Relaxed point defects in Ca3Ta2O8 (I41/a)

Each is one defect in a periodic cell, named by the atoms that it adds and removes. Nearby atoms may have rearranged, and its site needn't be the most stable one. Unless it was free, the lattice is the bulk crystal's, which may come from another functional.

Ca in place of one O atom (Ca13O31Ta8, charge +2), loosely relaxed in r2SCAN:
52
Lattice="5.8342 -5.8342 5.0184 5.8342 5.8342 5.0184 -5.8342 -5.8342 5.0184" pbc="T T T"
O 0.427 -0.67 2.546
Ca 3.654 -4.283 3.727
Ca -0.078 -2.613 3.769
Ca 1.499 0.601 4.017
O 5.36 1.07 4.837
O -2.118 -2.51 4.879
O 2.038 -3.43 5.049
O -3.352 -5.134 5.176
O 5.41 -4.579 5.199
O 3.359 -0.77 5.168
O -0.596 -4.686 5.394
O 0.644 -1.215 5.506
Ta 6.811 0.518 6.074
Ta -2.2 -3.918 6.183
Ta 4.882 -6.418 6.275
Ta 2.221 -1.908 6.254
Ca 5.993 -2.789 6.497
Ca 3.528 1.428 6.464
Ca -3.521 -7.383 6.591
Ca 1.526 -5.037 6.574
O 4.248 3.588 6.898
O 7.276 2.092 7.117
O 8.013 -0.569 7.217
O 0.438 -6.729 7.399
O 3.651 -5.353 7.364
O 7.812 -3.536 7.424
O 4.032 -2.474 7.418
O -1.644 -2.419 7.424
O 5.342 0.276 7.386
O -2.044 -5.382 7.651
O 1.736 -3.219 7.742
O 2.126 -0.427 7.683
O -1.722 -8.109 8.011
Ca 2.369 -7.367 8.46
Ta -0.946 -6.547 8.714
Ta 3.619 -3.823 8.799
Ta 8.419 -2.138 8.79
Ta 0.922 0.687 8.803
Ca -0.086 -2.873 8.867
Ca 4.013 -0.618 8.95
Ca 6.849 0.454 8.953
O 5.204 -4.515 9.495
O 2.441 -5.099 9.745
O 0.42 -1.082 9.941
O 8.914 -0.559 9.867
O 0.508 -7.066 10.023
O 3.656 -2.46 10.127
O 7.88 -3.301 10.151
Ca 4.313 -6.379 11.035
Ca 5.789 -3.015 11.356
O 5.332 -5.1 12.552
O 7.454 -3.59 13.069

Ca in place of one O atom (Ca13O31Ta8, charge +4), loosely relaxed in r2SCAN:
52
Lattice="5.8342 -5.8342 5.0184 5.8342 5.8342 5.0184 -5.8342 -5.8342 5.0184" pbc="T T T"
O 0.464 -0.366 2.425
Ca 0.083 -2.917 3.881
Ca 1.394 0.345 4.362
O 5.505 0.785 5.04
O 5.57 -4.432 5.072
O 2.18 -3.438 5.062
O -3.365 -4.978 5.166
O 3.405 -0.815 5.192
O -0.627 -4.439 5.635
O 0.672 -1.374 5.665
Ta 4.932 -6.449 6.082
Ca 1.417 -5.297 6.112
Ta -2.247 -3.749 6.212
Ta 2.32 -2.074 6.354
Ca -3.528 -7.05 6.453
Ta 6.901 0.897 6.5
Ca 3.556 1.401 6.516
O 4.471 3.542 6.767
O 7.556 -2.869 7.073
O 7.452 2.533 7.066
O 3.702 -5.342 7.215
Ca 5.716 -3.939 7.282
O 4.05 -2.5 7.447
O 8.1 -0.246 7.414
O -1.748 -2.432 7.621
O 2.328 -0.375 7.65
O -2.38 -5.255 7.711
O 5.448 0.874 7.706
O 1.702 -3.382 7.752
O 1.656 -9.318 8.028
O -1.644 -7.995 7.959
O 0.568 -6.589 7.984
Ca 2.767 -7.246 8.068
Ca 9.443 1.545 8.632
Ta -1.213 -6.334 8.684
Ta 1.02 0.624 8.654
Ta 8.116 -1.915 8.76
Ta 3.362 -3.834 8.911
Ca -0.124 -3.042 8.921
Ca 4.402 -0.602 8.984
O 5.11 -4.473 9.456
O 6.523 -1.33 9.609
O 0.486 -1.075 9.763
O 9.239 -0.663 9.784
O 3.482 -8.184 9.925
O 2.395 -5.18 9.911
O 8.172 -3.451 9.86
Ca 0.965 -8.291 9.966
O 3.541 -2.427 10.102
Ca 4.325 -6.376 11.09
Ca 5.772 -2.926 11.289
O 5.431 -5.033 12.449

Ca in place of one O atom (Ca13O31Ta8, charge -2), loosely relaxed in r2SCAN:
52
Lattice="5.8342 -5.8342 5.0184 5.8342 5.8342 5.0184 -5.8342 -5.8342 5.0184" pbc="T T T"
O 0.502 -0.705 2.55
Ca -0.089 -2.595 3.76
Ca 1.356 0.591 4.04
O 5.381 1.116 4.786
O -2.102 -2.509 4.886
O -3.297 -5.107 5.128
O 2.106 -3.478 5.078
O 5.475 -4.479 5.224
O 3.329 -0.771 5.181
O -0.58 -4.658 5.39
O 0.638 -1.254 5.515
Ta -2.213 -3.914 6.225
Ta 4.871 -6.321 6.26
Ta 2.23 -1.958 6.295
Ca 3.557 1.458 6.397
Ca -3.579 -7.565 6.512
Ca 1.499 -5.132 6.511
Ca 5.901 -2.634 6.627
O 4.282 3.612 6.918
O 8.106 -0.371 7.246
O 5.306 0.353 7.284
O 7.231 2.159 7.316
O 0.438 -6.764 7.433
O 3.626 -5.304 7.36
O 7.766 -3.566 7.355
O 3.88 -2.481 7.465
O -1.686 -2.421 7.454
O -1.99 -5.35 7.672
O 1.598 -3.3 7.721
O 2.088 -0.476 7.693
O -1.731 -8.145 8.046
Ca 2.409 -7.451 8.4
Ca 9.47 1.462 8.71
Ta -0.954 -6.569 8.756
Ta 8.258 -2.103 8.757
Ta 0.951 0.702 8.838
Ca -0.135 -2.756 8.916
Ca 4.062 -0.581 8.894
Ca 6.748 0.507 8.852
Ta 3.367 -3.836 8.978
O 2.546 -5.556 9.641
O 5.032 -4.561 9.652
O 9.391 -0.71 9.809
O 0.456 -7.048 10.043
O 0.536 -1.002 9.965
O 7.831 -3.334 10.113
O 3.838 -2.326 10.14
Ta 1.134 -5.101 10.957
Ca 4.314 -6.408 11.05
Ca 5.771 -2.974 11.306
O 5.358 -5.123 12.575
O 7.532 -3.644 12.967

Ca in place of one O atom (Ca13O31Ta8, charge -4), loosely relaxed in r2SCAN:
52
Lattice="5.8342 -5.8342 5.0184 5.8342 5.8342 5.0184 -5.8342 -5.8342 5.0184" pbc="T T T"
O 0.475 -0.336 2.383
Ca 0.035 -3.054 3.922
Ca 1.457 0.455 4.197
O 5.355 1.08 4.77
O -2.179 -2.404 4.959
O -3.118 -5.532 5.093
O 2.26 -3.387 5.145
O 3.286 -0.684 5.149
O 5.394 -4.586 5.17
O -0.7 -4.526 5.596
O 0.64 -1.344 5.567
Ta 4.929 -6.431 6.075
Ca 1.399 -5.241 6.086
Ta 6.795 1.055 6.121
Ta -2.531 -3.99 6.19
Ta 2.369 -1.878 6.332
Ca 3.497 1.408 6.421
Ca -3.523 -7.372 6.5
O 4.48 3.537 6.802
O 3.632 -5.38 7.261
Ca 5.456 -3.872 7.284
O 7.481 -3.141 7.338
O 8.058 -0.317 7.361
O 3.962 -2.355 7.452
O 5.352 0.932 7.497
O 7.58 2.348 7.452
O -1.872 -2.401 7.625
O 2.223 -0.336 7.645
O -2.502 -5.318 7.746
O 1.703 -3.407 7.682
O -1.602 -8.004 7.815
O 0.714 -6.62 7.759
Ca 2.809 -7.33 8.142
Ca 9.393 1.582 8.593
Ta -0.939 -6.456 8.662
Ca -0.096 -2.886 8.728
Ta 8.11 -1.828 8.71
Ca 4.436 -0.573 8.909
Ta 1.128 0.912 8.936
Ta 3.145 -3.877 9.027
O 5.077 -4.564 9.555
O 6.495 -1.246 9.578
O 2.484 -5.593 9.837
O 0.449 -1.06 9.783
O 9.174 -0.612 9.854
O 8.064 -3.344 9.964
O 3.746 -2.433 10.103
Ca 1.45 -7.599 10.619
Ca 4.444 -6.357 11.143
Ca 5.826 -2.975 11.249
O 5.453 -4.934 12.576
O 7.671 -3.513 12.858

Ca in place of one O atom (Ca13O31Ta8, charge +3, atomic moments summing to 0.5 μB), loosely relaxed in r2SCAN:
52
Lattice="5.8342 -5.8342 5.0184 5.8342 5.8342 5.0184 -5.8342 -5.8342 5.0184" pbc="T T T"
O 0.468 -0.353 2.419
Ca 0.064 -2.945 3.883
Ca 1.426 0.376 4.325
O 2.185 -3.418 5.02
O -2.352 -2.399 4.958
O 5.472 0.971 4.997
O 5.55 -4.477 5.08
O -3.362 -5 5.198
O 3.325 -0.75 5.19
O -0.609 -4.439 5.649
O 0.654 -1.365 5.647
Ta 4.944 -6.453 6.087
Ca 1.452 -5.283 6.075
Ta -2.234 -3.818 6.29
Ta 2.339 -2.037 6.299
Ta 6.841 0.857 6.45
Ca -3.49 -7.068 6.524
Ca 3.552 1.41 6.48
O 4.444 3.566 6.819
O 7.418 2.489 7.038
O 7.566 -2.936 7.138
O 3.705 -5.343 7.223
Ca 5.683 -3.92 7.278
O 4.03 -2.486 7.449
O 8.078 -0.254 7.404
O -1.762 -2.412 7.63
O 1.72 -3.402 7.707
O 2.31 -0.388 7.659
O 5.411 0.857 7.687
O 0.621 -6.551 7.85
O -2.331 -5.255 7.788
O -1.606 -8.009 7.939
O 1.655 -9.331 8.05
Ca 2.77 -7.24 8.131
Ca 9.437 1.544 8.597
Ta -1.053 -6.408 8.742
Ta 1.019 0.618 8.665
Ta 8.102 -1.898 8.76
Ta 3.339 -3.837 8.898
Ca -0.085 -2.989 8.851
Ca 4.37 -0.623 8.965
O 5.099 -4.446 9.445
O 6.499 -1.295 9.578
O 0.501 -1.083 9.784
O 9.24 -0.658 9.791
O 2.398 -5.211 9.891
O 8.102 -3.398 9.924
Ca 1.034 -8.338 10.042
O 3.502 -2.433 10.098
Ca 4.307 -6.397 11.092
Ca 5.806 -2.913 11.274
O 5.438 -5.05 12.444

Ca in place of one O atom (Ca13O31Ta8, charge +1, atomic moments summing to 0.6 μB), loosely relaxed in r2SCAN:
52
Lattice="5.8342 -5.8342 5.0184 5.8342 5.8342 5.0184 -5.8342 -5.8342 5.0184" pbc="T T T"
O -1.652 -2.272 2.034
O 0.409 -0.715 2.489
Ca 3.666 -4.263 3.756
Ca -0.089 -2.568 3.764
Ca 1.478 0.595 3.949
O 5.372 1.054 4.832
O -2.129 -2.484 4.916
O 2.025 -3.392 5.03
O -3.333 -5.111 5.169
O 5.413 -4.588 5.18
O 3.358 -0.768 5.158
O -0.593 -4.672 5.401
O 0.641 -1.186 5.515
Ta 6.809 0.493 6.08
Ta 4.798 -6.537 6.162
Ta -2.195 -3.903 6.199
Ta 2.216 -1.893 6.253
Ca 6.015 -2.834 6.506
Ca 3.53 1.44 6.461
Ca -3.544 -7.389 6.56
Ca 1.544 -5.045 6.552
O 7.252 2.086 7.093
O 8.025 -0.569 7.25
O 0.443 -6.725 7.406
O 3.645 -5.376 7.373
O 7.852 -3.512 7.436
O 4.045 -2.489 7.401
O -1.609 -2.419 7.443
O 5.335 0.248 7.376
O -2.037 -5.385 7.654
O 1.742 -3.214 7.727
O 2.15 -0.413 7.675
O -1.723 -8.108 7.994
Ca 2.377 -7.368 8.466
Ta -0.943 -6.553 8.713
Ta 3.625 -3.865 8.759
Ta 8.496 -2.097 8.842
Ta 0.926 0.684 8.814
Ca -0.068 -2.87 8.894
Ca 4.022 -0.636 8.954
Ca 6.842 0.491 8.952
O 5.217 -4.51 9.497
O 2.45 -5.119 9.759
O 0.502 -1.072 9.922
O 8.776 -0.419 9.947
O 0.498 -7.094 10.036
O 7.889 -3.313 10.131
O 3.643 -2.489 10.103
Ca 4.312 -6.367 11.046
Ca 5.795 -3.017 11.338
O 5.325 -5.101 12.559
O 7.44 -3.585 13.065

Ca in place of one O atom (Ca13O31Ta8, charge +5, atomic moments summing to 0.9 μB), loosely relaxed in r2SCAN:
52
Lattice="5.8342 -5.8342 5.0184 5.8342 5.8342 5.0184 -5.8342 -5.8342 5.0184" pbc="T T T"
O 0.453 -0.355 2.411
Ca 0.06 -2.929 3.895
Ca 1.337 0.279 4.378
O -2.236 -2.383 4.866
O 5.473 0.9 5.014
O 5.537 -4.484 5.084
O 2.201 -3.442 5.051
O -3.397 -4.961 5.153
O 3.34 -0.8 5.185
O -0.64 -4.478 5.646
O 0.646 -1.419 5.715
Ca 1.428 -5.325 6.03
Ta 4.918 -6.417 6.077
Ta -2.26 -3.749 6.173
Ca -3.582 -7.016 6.364
Ta 2.288 -2.125 6.384
Ta 6.947 0.938 6.518
Ca 3.51 1.48 6.547
O 4.453 3.574 6.78
O 7.525 -2.742 6.984
O 7.51 2.559 7.119
O 3.682 -5.339 7.222
Ca 5.772 -3.93 7.307
O 4.035 -2.534 7.461
O 8.141 -0.157 7.462
O -1.788 -2.465 7.614
O 2.339 -0.391 7.64
O -2.438 -5.315 7.684
O 1.68 -3.421 7.747
O 5.45 0.874 7.658
Ca 2.79 -7.251 8.114
O 0.546 -6.548 8.061
O -1.135 -7.995 8.25
Ta 1.033 0.595 8.638
Ta 8.107 -1.917 8.719
Ca 9.489 1.529 8.651
Ta -1.271 -6.162 8.832
Ta 3.362 -3.857 8.905
Ca -0.13 -2.959 8.894
Ca 4.418 -0.637 8.943
O 5.082 -4.526 9.454
O 6.523 -1.328 9.593
O 8.103 -3.479 9.806
O 0.509 -1.065 9.769
O 9.243 -0.685 9.768
Ca 0.79 -8.303 9.883
O 2.347 -5.206 9.892
O 3.577 -2.469 10.134
Ca 4.293 -6.396 11.106
Ca 5.823 -3.013 11.176
O 5.445 -5.05 12.431
O 7.495 -3.492 13.032

Ca in place of one O atom (Ca13O31Ta8, charge -1, atomic moments summing to 0.8 μB), loosely relaxed in r2SCAN:
52
Lattice="5.8342 -5.8342 5.0184 5.8342 5.8342 5.0184 -5.8342 -5.8342 5.0184" pbc="T T T"
O 0.41 -0.683 2.522
Ca -0.076 -2.651 3.722
Ca 1.363 0.574 4.016
O 5.39 1.082 4.797
O -2.103 -2.574 4.865
O -3.308 -5.194 5.147
O 2.117 -3.454 5.081
O 5.458 -4.48 5.22
O 3.351 -0.751 5.19
O -0.549 -4.712 5.39
O 0.64 -1.272 5.498
Ta -2.191 -3.961 6.204
Ta 4.776 -6.33 6.258
Ta 2.244 -1.945 6.285
Ca 3.524 1.421 6.425
Ca -3.594 -7.452 6.489
Ca 1.532 -5.087 6.526
Ca 5.913 -2.66 6.611
O 4.226 3.606 6.852
O 8.128 -0.417 7.241
O 7.784 -3.595 7.306
O 7.349 2.146 7.321
O 0.455 -6.749 7.408
O 3.644 -5.286 7.388
O -1.636 -2.475 7.425
O 5.36 0.464 7.363
O 3.907 -2.459 7.477
O -2.038 -5.393 7.664
O 1.644 -3.282 7.719
O 2.095 -0.449 7.688
O -1.718 -8.116 8.035
Ca 2.373 -7.436 8.463
Ta -0.928 -6.57 8.748
Ta 8.313 -2.156 8.717
Ca 9.464 1.522 8.67
Ta 0.928 0.7 8.84
Ca -0.094 -2.821 8.914
Ca 4.09 -0.57 8.892
Ca 6.89 0.44 8.902
Ta 3.382 -3.803 8.998
O 2.58 -5.526 9.694
O 5.046 -4.54 9.656
O 0.391 -1.012 9.935
O 9.064 -0.48 9.895
O 0.473 -7.065 10.036
O 7.833 -3.336 10.084
O 3.825 -2.32 10.161
Ca 4.334 -6.433 11.038
Ta 1.131 -5.083 10.984
Ca 5.775 -2.989 11.305
O 5.352 -5.136 12.576
O 7.5 -3.627 13.005

Ca in place of one O atom (Ca13O31Ta8, charge -3, atomic moments summing to 0.7 μB), loosely relaxed in r2SCAN:
52
Lattice="5.8342 -5.8342 5.0184 5.8342 5.8342 5.0184 -5.8342 -5.8342 5.0184" pbc="T T T"
O 0.45 -0.392 2.406
Ca 3.63 -4.186 3.614
Ca 0.056 -3.054 3.931
Ca 1.421 0.403 4.241
O 5.34 1.123 4.828
O -2.195 -2.405 4.956
O -3.096 -5.548 5.134
O 2.25 -3.378 5.134
O 5.492 -4.506 5.208
O 3.274 -0.696 5.157
O -0.68 -4.504 5.598
O 0.632 -1.351 5.62
Ta 4.95 -6.404 6.029
Ca 1.398 -5.242 6.098
Ta -2.479 -3.987 6.207
Ta 6.798 0.967 6.157
Ta 2.368 -1.891 6.345
Ca 3.491 1.443 6.421
Ca -3.494 -7.35 6.548
O 4.446 3.572 6.723
O 3.64 -5.361 7.185
O 7.463 -3.107 7.248
O 7.962 -0.417 7.263
Ca 5.47 -3.893 7.39
O 7.606 2.278 7.41
O 3.947 -2.384 7.49
O 5.348 0.95 7.52
O -1.876 -2.438 7.618
O 2.273 -0.285 7.636
O 1.683 -3.4 7.689
O -1.582 -7.97 7.824
O 0.735 -6.595 7.819
O -2.525 -5.318 7.777
Ca 2.872 -7.268 8.129
Ta -0.944 -6.393 8.685
Ca -0.107 -2.877 8.741
Ta 8.097 -1.846 8.679
Ca 4.432 -0.581 8.912
Ta 1.174 0.893 8.929
Ta 3.108 -3.855 9.045
O 5.028 -4.588 9.573
O 6.517 -1.227 9.592
O 9.236 -0.616 9.73
O 2.475 -5.589 9.83
O 0.474 -1.04 9.761
O 8.011 -3.364 9.916
O 3.723 -2.442 10.128
Ca 1.336 -7.795 10.38
Ca 4.399 -6.367 11.163
Ca 5.827 -2.971 11.258
O 5.485 -4.94 12.591
O 7.652 -3.431 12.936

Ca in place of one Ta atom (Ca13O32Ta7, charge -3), loosely relaxed in r2SCAN:
52
Lattice="5.8342 -5.8342 5.0184 5.8342 5.8342 5.0184 -5.8342 -5.8342 5.0184" pbc="T T T"
O -1.581 -2.28 2.046
O 0.481 -0.71 2.605
Ca 0.023 -2.897 3.8
Ca 1.543 0.555 4.035
O 2.151 -3.344 4.961
O -2.209 -2.478 4.961
O 5.383 1.155 4.961
O 3.348 -0.738 5.136
O -3.178 -5.234 5.313
O 5.123 -4.769 5.314
O -0.539 -4.429 5.639
O 0.633 -1.28 5.62
Ca 1.569 -5.246 6.023
Ca 5.881 -2.986 6.193
Ta 4.921 -6.49 6.291
Ta -2.233 -3.879 6.251
Ta 2.284 -1.905 6.3
Ta 6.77 0.681 6.308
Ca -3.503 -7.277 6.501
Ca 3.397 1.498 6.653
O 7.439 2.285 7.03
O 7.982 -0.463 7.317
O 3.523 -5.493 7.418
O 7.63 -3.402 7.374
O 4.131 -2.563 7.366
O 0.459 -6.441 7.502
O 1.781 -3.357 7.626
O -1.78 -2.383 7.617
O 2.471 -0.497 7.621
O 5.382 0.752 7.619
O -2.119 -5.268 7.815
O -1.622 -8.045 8.052
Ca 2.356 -7.327 8.454
Ca 9.326 1.448 8.556
Ta 3.574 -3.899 8.742
Ca -0.037 -2.971 8.736
Ca 0.894 0.592 8.744
Ta -0.927 -6.457 8.789
Ta 8.107 -1.985 8.765
Ca 4.328 -0.61 9.016
O 5.227 -4.509 9.37
O 6.467 -1.355 9.456
O 2.45 -5.065 9.883
O 9.151 -0.782 9.873
O 8.136 -3.418 9.985
O 3.593 -2.482 10.036
O 0.404 -1.361 10.081
O 0.446 -6.973 10.156
Ca 4.299 -6.352 11.002
Ca 5.816 -2.986 11.347
O 5.104 -4.895 12.282
O 7.48 -3.406 12.797

Ca in place of one Ta atom (Ca13O32Ta7, charge -2, atomic moments summing to 0.9 μB), loosely relaxed in r2SCAN:
52
Lattice="5.8342 -5.8342 5.0184 5.8342 5.8342 5.0184 -5.8342 -5.8342 5.0184" pbc="T T T"
O -1.697 -2.304 2.077
O 0.444 -0.759 2.621
Ca 0.012 -2.898 3.799
Ca 1.523 0.565 4.01
O 2.194 -3.342 4.954
O -2.242 -2.439 4.974
O 5.382 1.135 4.991
O 3.342 -0.727 5.123
O -3.166 -5.235 5.331
O 5.137 -4.813 5.335
O -0.538 -4.389 5.636
O 0.629 -1.295 5.637
Ca 1.565 -5.234 6.008
Ca 5.876 -3 6.194
Ta 4.877 -6.534 6.311
Ta -2.23 -3.856 6.259
Ta 2.289 -1.91 6.294
Ta 6.792 0.678 6.322
Ca -3.519 -7.302 6.51
Ca 3.446 1.418 6.567
O 7.463 2.272 7.04
O 8.034 -0.438 7.323
O 3.509 -5.499 7.428
O 7.636 -3.393 7.373
O 4.131 -2.562 7.366
O 0.449 -6.465 7.473
O 1.785 -3.352 7.625
O -1.771 -2.344 7.615
O 2.495 -0.484 7.608
O 5.398 0.757 7.624
O -2.075 -5.206 7.835
O -1.651 -8.017 8.016
Ca 2.318 -7.266 8.494
Ca 9.373 1.48 8.556
Ta 3.57 -3.897 8.733
Ca -0.053 -3.031 8.719
Ta -0.934 -6.453 8.784
Ta 8.117 -1.978 8.761
Ca 0.932 0.45 8.853
Ca 4.33 -0.601 9.006
O 5.225 -4.502 9.37
O 6.466 -1.342 9.428
O 2.456 -5.075 9.879
O 9.143 -0.772 9.878
O 8.113 -3.403 9.995
O 3.609 -2.48 10.041
O 0.454 -6.991 10.132
O 0.363 -1.434 10.105
Ca 4.341 -6.337 11.037
Ca 5.762 -2.856 11.207
O 5.287 -4.794 12.287
O 7.347 -3.47 12.799

Ta in place of one O atom (Ca12O31Ta9, charge +1, atomic moments summing to 1.4 μB), loosely relaxed in r2SCAN:
52
Lattice="5.8342 -5.8342 5.0184 5.8342 5.8342 5.0184 -5.8342 -5.8342 5.0184" pbc="T T T"
O 0.447 -0.695 2.507
Ca -0.006 -2.928 3.807
Ca 1.557 0.587 3.941
O -2.148 -2.386 4.893
O 5.408 1.12 4.873
O 5.38 -4.758 5.051
O 2.428 -3.425 5.103
O -3.335 -5.16 5.215
O 3.481 -0.759 5.298
O 0.813 -1.346 5.434
O -0.579 -4.364 5.658
Ca 1.474 -5.219 6.065
Ta 4.926 -6.502 6.206
Ta -2.306 -3.89 6.247
Ta 2.36 -1.996 6.308
Ca 5.598 -3.119 6.399
Ta 6.618 0.794 6.398
Ca 3.4 1.397 6.534
Ca -3.486 -7.318 6.579
O 4.244 3.537 6.848
O 7.507 2.225 7.199
O 3.687 -5.372 7.296
O 7.578 -3.329 7.405
O 0.511 -6.563 7.547
O -1.935 -2.209 7.481
O 3.991 -2.429 7.572
O 1.736 -3.417 7.722
O 2.178 -0.464 7.721
O 5.25 0.843 7.685
O -2.129 -5.31 7.762
O -1.641 -8.065 8.035
Ca 2.51 -7.322 8.241
Ca 9.374 1.418 8.497
Ca -0.198 -2.925 8.634
Ta 0.97 0.64 8.747
Ta -0.903 -6.506 8.796
Ta 3.448 -3.93 8.846
Ta 7.94 -1.884 8.944
Ca 4.288 -0.633 9.056
O 5.208 -4.454 9.35
O 6.378 -1.232 9.724
O 9.111 -0.653 9.821
O 0.445 -1.22 9.867
O 2.556 -5.382 9.956
O 7.934 -3.432 10.099
O 0.427 -7.174 10.162
O 3.565 -2.57 10.155
Ca 4.736 -6.239 10.761
Ta 2.189 -7.311 11.267
Ca 5.8 -2.91 11.327
O 5.438 -5.055 12.441
O 7.513 -3.59 13.102

Ta in place of one O atom (Ca12O31Ta9, charge +3), loosely relaxed in r2SCAN:
52
Lattice="5.8342 -5.8342 5.0184 5.8342 5.8342 5.0184 -5.8342 -5.8342 5.0184" pbc="T T T"
O 0.492 -0.358 2.317
Ca 0.069 -2.952 3.921
Ca 1.592 0.527 4.049
O -2.232 -2.352 4.907
O 5.511 1.083 4.923
O 5.412 -4.735 4.982
O 2.295 -3.421 5.083
O -3.265 -5.154 5.174
O 6.118 -1.666 5.337
O 3.467 -0.728 5.289
O 0.836 -1.29 5.425
O -0.543 -4.167 5.871
Ta 4.943 -6.537 6.092
Ca 1.453 -5.23 6.11
Ta -2.35 -3.878 6.242
Ta 2.391 -2.002 6.308
Ca -3.518 -7.26 6.506
Ta 6.65 0.897 6.455
Ca 3.451 1.398 6.545
Ca 5.595 -3.691 6.839
O 4.408 3.508 6.856
O 7.553 2.296 7.222
O 3.681 -5.377 7.255
O 7.642 -3.309 7.417
O 3.98 -2.488 7.523
O 0.562 -6.562 7.7
O 2.191 -0.474 7.694
O -2.082 -5.22 7.831
O 1.723 -3.432 7.755
O 5.31 0.857 7.753
O -1.683 -7.989 7.954
Ca 2.613 -7.371 8.117
Ca -0.292 -2.988 8.51
Ca 9.444 1.527 8.577
Ta 0.972 0.666 8.68
Ta -0.952 -6.51 8.807
Ta 3.356 -3.964 8.849
Ta 7.965 -1.877 8.924
Ca 4.267 -0.718 8.97
O 5.174 -4.436 9.296
O 6.384 -1.219 9.678
O 0.414 -1.264 9.759
O 9.1 -0.626 9.808
O 2.543 -5.504 10.045
O 7.999 -3.375 10.085
O 3.509 -2.602 10.125
Ca 4.748 -6.253 10.778
Ta 1.984 -7.374 11.088
Ca 5.778 -2.898 11.288
O 3.748 -7.802 12.438
O 5.435 -4.996 12.394
O 7.564 -3.6 13.033

Ta in place of one O atom (Ca12O31Ta9, charge +5), loosely relaxed in r2SCAN:
52
Lattice="5.8342 -5.8342 5.0184 5.8342 5.8342 5.0184 -5.8342 -5.8342 5.0184" pbc="T T T"
O 0.579 -0.712 2.642
Ca -0.067 -2.555 3.945
Ca 3.795 -4.023 3.971
Ca 1.425 0.587 4.21
O -0.339 -4.9 4.9
O 5.32 1.111 4.916
O 1.93 -3.395 5.004
O -2.069 -2.536 5.06
O 3.335 -0.745 5.087
O -3.28 -5.229 5.329
O 5.542 -4.598 5.325
O 0.606 -1.174 5.651
Ta 6.804 0.395 5.87
Ta -2.405 -3.887 6.33
Ta 2.226 -1.897 6.265
Ta 5.075 -6.368 6.409
Ca 5.987 -2.713 6.505
Ca 3.525 1.456 6.543
Ca 1.4 -5.06 6.554
O 4.315 3.634 6.869
O 7.771 -0.821 7.083
O 3.627 -5.382 7.272
O 7.436 1.779 7.253
O 0.5 -6.865 7.413
O 4.025 -2.488 7.351
O 5.372 0.174 7.378
O -1.293 -4.903 7.496
O 7.743 -3.613 7.496
O 1.75 -3.235 7.722
O -1.836 -2.213 7.692
O 2.141 -0.455 7.711
O -1.85 -7.907 7.878
Ca 2.479 -7.419 8.406
Ta -0.926 -6.472 8.616
Ta 3.607 -3.857 8.696
Ta 6.812 0.486 8.683
Ca -0.105 -2.897 8.773
Ta 8.24 -2.012 8.784
Ta 0.962 0.654 8.823
Ca 4.023 -0.689 8.991
O 5.155 -4.573 9.477
O 8.461 -0.255 9.643
O 2.417 -5.157 9.676
O 0.428 -7.089 9.926
O 0.402 -1.137 9.955
O 3.634 -2.558 10.07
O 7.881 -3.205 10.171
Ca 4.293 -6.29 11.146
Ca 5.725 -3.013 11.345
Ca 2.18 -1.845 11.509
O 5.319 -5.008 12.671
O 7.593 -3.662 13.15

Ta in place of one O atom (Ca12O31Ta9, charge +7), loosely relaxed in r2SCAN:
52
Lattice="5.8342 -5.8342 5.0184 5.8342 5.8342 5.0184 -5.8342 -5.8342 5.0184" pbc="T T T"
O -1.649 -2.143 1.864
O 0.557 -0.73 2.534
Ca 3.887 -3.97 3.835
Ca -0.283 -2.432 3.856
Ca 1.447 0.528 4.122
O 1.828 -3.5 4.811
O -0.478 -4.85 5.047
O 5.343 1.109 4.979
O 3.374 -0.805 5.074
O 5.512 -4.707 5.198
O -3.193 -5.526 5.274
O -2.063 -2.483 5.267
O 0.633 -1.217 5.571
Ta 6.717 0.358 5.977
Ta -2.221 -4.173 6.073
Ta 5.035 -6.41 6.32
Ta 2.234 -1.885 6.263
Ca 6.042 -2.985 6.44
Ca 3.45 1.581 6.523
Ca 1.352 -5.142 6.69
O 3.647 -5.335 7.219
O 4.059 -2.542 7.247
O 8.018 1.291 7.296
O 8.023 -3.601 7.357
O 0.509 -6.955 7.531
O 5.505 1.086 7.508
O -1.24 -4.846 7.599
O 2.202 -0.472 7.597
O 1.74 -3.219 7.654
O 6.767 -1.05 7.702
O -1.902 -7.822 7.809
O 1.989 -9.586 8.405
Ca 2.451 -7.427 8.543
Ta -0.942 -6.482 8.66
Ta 3.591 -3.881 8.665
Ca -0.16 -2.941 8.706
Ta 8.176 -2.069 8.67
Ca 4.193 -0.697 8.703
Ta 1.004 0.574 8.792
Ta 6.921 0.817 8.866
O 5.14 -4.617 9.419
O 2.322 -5.129 9.729
O 8.042 -0.413 9.821
O 3.758 -2.477 9.933
O 0.427 -1.206 9.901
O 0.419 -7.107 10.072
O 7.833 -3.252 10.077
Ca 4.4 -6.178 11.159
Ca 5.7 -2.938 11.242
Ca 2.208 -1.848 11.347
O 5.507 -4.86 12.551
O 4.006 -7.47 13.122
